Relaxed point defects in NiScAlO4 (P4122)

Each is one defect in a periodic cell, named by the atoms that it adds and removes. Nearby atoms may have rearranged, and its site needn't be the most stable one. Unless it was free, the lattice is the bulk crystal's, which may come from another functional.

One O vacancy (Al16Ni16O63Sc16), relaxed in r2SCAN+U:
111
Lattice="5.9073 5.9073 -8.3518 5.9073 -5.9073 -8.3518 -5.9073 -5.9073 -8.3518" pbc="T T T"
Ni 4.491 -5.907 -22.963
O 5.951 -4.444 -22.979
Al 7.389 -4.421 -21.917
Sc 2.956 -7.276 -20.877
O 4.449 -5.861 -20.879
Al 4.461 -4.414 -19.812
O 2.93 -7.394 -18.782
O 2.947 -4.429 -18.8
Sc 7.313 -2.936 -18.781
O 2.935 -1.484 -18.784
O 8.846 -1.486 -18.781
Al 4.421 -1.497 -17.75
Al 4.414 -7.398 -17.748
Ni 5.941 -4.517 -16.796
O 1.483 -8.883 -16.696
O 1.469 -5.951 -16.715
O 4.456 -5.949 -16.702
Ni 0.004 -4.488 -16.702
Sc 2.962 -4.538 -16.704
O 1.489 -2.974 -16.694
O 4.439 -2.987 -16.727
O 7.392 -2.974 -16.705
O 1.463 -0.045 -16.716
O 4.443 -0.05 -16.696
O 7.372 -0.048 -16.719
O 10.352 -0.046 -16.691
Al 1.487 -7.396 -15.663
Al 1.49 -1.488 -15.657
Al 7.394 -1.489 -15.659
Sc -1.37 -8.863 -14.616
O 0.046 -7.373 -14.604
O 2.974 -7.391 -14.627
Ni -1.416 -5.908 -14.614
Ni 4.5 -5.903 -14.625
O 0.046 -4.443 -14.625
O 2.976 -4.425 -14.607
O 5.954 -4.442 -14.642
Sc -1.368 -2.954 -14.613
Sc 4.547 -2.961 -14.621
O 0.046 -1.463 -14.601
O 2.974 -1.482 -14.622
O 5.951 -1.464 -14.606
O 8.881 -1.484 -14.624
Ni 4.486 -0.004 -14.616
O 2.968 1.481 -14.603
O 5.951 1.46 -14.625
O 8.882 1.479 -14.607
Al 1.49 -4.416 -13.57
Al 7.391 -4.422 -13.578
Al 7.397 1.483 -13.569
O -1.478 -8.84 -12.52
O 1.477 -8.846 -12.522
Sc -2.952 -7.278 -12.526
Ni 0.001 -7.329 -12.528
Sc 2.957 -7.272 -12.538
O -1.461 -5.865 -12.536
O 1.466 -5.864 -12.516
O 4.444 -5.863 -12.54
O -1.48 -2.932 -12.516
O 1.483 -2.931 -12.532
O 4.424 -2.932 -12.521
O 7.391 -2.936 -12.539
Ni 0.003 -1.415 -12.52
Sc 2.948 -1.361 -12.515
Ni 5.906 -1.422 -12.528
O 4.443 0.045 -12.538
O 7.371 0.041 -12.514
O 1.452 0.058 -12.492
Al -1.484 -4.419 -11.482
Al 4.419 -4.417 -11.485
Al 4.419 1.486 -11.483
O -0.039 -7.393 -10.452
O 5.863 -1.466 -10.451
Ni 1.418 -5.904 -10.443
O -2.972 -4.426 -10.449
O -0.039 -4.439 -10.428
O 2.932 -4.424 -10.449
O 5.863 -4.446 -10.429
Sc 7.275 -2.956 -10.443
Sc 1.376 -2.933 -10.432
O 2.931 -1.48 -10.431
O -0.048 -1.447 -10.444
Ni 7.327 -0.001 -10.439
Ni 1.338 0.085 -10.396
O 2.927 1.492 -10.447
O 5.864 1.464 -10.428
Sc 7.284 2.949 -10.44
Al 4.415 -1.487 -9.399
Al 4.429 4.417 -9.391
Sc -2.955 -4.541 -8.352
Ni 0 -4.492 -8.353
Sc 2.955 -4.54 -8.353
Ni 5.907 -4.488 -8.352
O -1.484 -2.976 -8.36
O 4.423 -2.974 -8.362
O 4.426 2.932 -8.359
O 1.482 -2.981 -8.337
O 1.479 -0.06 -8.344
O 4.448 -0.044 -8.34
Sc 2.953 1.361 -8.348
Al 1.488 -1.502 -7.296
Sc -1.371 -2.961 -6.263
O 2.976 -1.487 -6.269
O 2.976 1.483 -6.254
O 0.041 -1.471 -6.248
O -1.487 -2.934 -4.165
O 1.484 -2.936 -4.184
Ni 0 -1.421 -4.175
O 1.464 0.042 -4.168
O -0.039 -1.468 -2.099
Ni 1.42 -0.001 -2.09
